Relaxed point defects in Cd2Zn3S5 (R3m)

Each is one defect in a periodic cell, named by the atoms that it adds and removes. Nearby atoms may have rearranged, and its site needn't be the most stable one. Unless it was free, the lattice is the bulk crystal's, which may come from another functional.

One Cd vacancy (Cd13S35Zn21, net moment 0.8 μB), relaxed in r2SCAN+rVV10:
69
Lattice="7.8215 6.7736 0 -9.7768 3.3868 0 -9.7768 1.1289 16.2311" pbc="T T T"
Cd -5.866 3.4 0.031
Cd -0.009 6.762 0.03
Cd 3.926 6.768 0.03
Cd -9.762 3.408 0.138
Cd -1.937 3.363 0.136
Cd 1.937 3.381 0.138
Cd -3.907 6.773 0.059
S -5.77 3.397 2.54
S 3.87 6.682 2.54
S -0.061 6.85 2.54
S -1.678 3.195 2.594
S 1.654 3.237 2.593
S -9.752 3.724 2.594
S -3.905 6.779 2.571
Cd -3.772 2.22 3.544
Cd -7.859 2.396 3.542
Cd -1.946 5.488 3.533
Cd 1.853 5.538 3.543
Cd -5.999 5.714 3.53
Cd -3.783 9.12 3.535
S -9.778 5.646 5.961
S -3.902 2.25 6.07
S -7.824 2.273 6.07
S -5.88 5.648 6.063
S -1.952 5.635 6.065
S 1.939 5.64 6.069
S -3.907 9.045 6.066
Zn -5.869 1.13 6.774
Zn -0.007 4.42 6.77
Zn -3.917 4.516 6.774
Zn -11.648 4.564 6.77
Zn -7.902 4.568 6.768
Zn -5.867 7.909 6.775
Zn -1.957 7.9 6.776
S -5.868 1.129 9.12
S -11.734 4.519 9.126
S -7.819 4.515 9.124
S -3.912 4.516 9.121
S -9.778 7.904 9.125
S -5.869 7.905 9.12
S -1.959 7.902 9.121
Zn -13.685 3.39 9.838
Zn -9.777 3.393 9.836
Zn -5.866 3.387 9.841
Zn -11.728 6.775 9.846
Zn -7.827 6.771 9.841
Zn -3.916 6.773 9.843
Zn -0.003 6.772 9.838
S -13.686 3.388 12.183
S -9.777 3.386 12.178
S -5.858 3.378 12.189
S -11.73 6.786 12.192
S -7.821 6.771 12.185
S -3.922 6.771 12.188
S -9.778 10.162 12.183
Zn -7.822 2.259 12.903
Zn -13.672 5.641 12.914
Zn -9.777 5.642 12.905
Zn -5.875 5.633 12.913
Zn -11.737 9.047 12.913
Zn -7.822 9.031 12.9
Zn -3.909 9.032 12.904
S -11.714 2.254 15.225
S -7.827 2.27 15.224
S -13.643 5.634 15.247
S -9.782 5.63 15.227
S -5.892 5.612 15.246
S -7.819 9.031 15.225
S -11.741 9.073 15.247
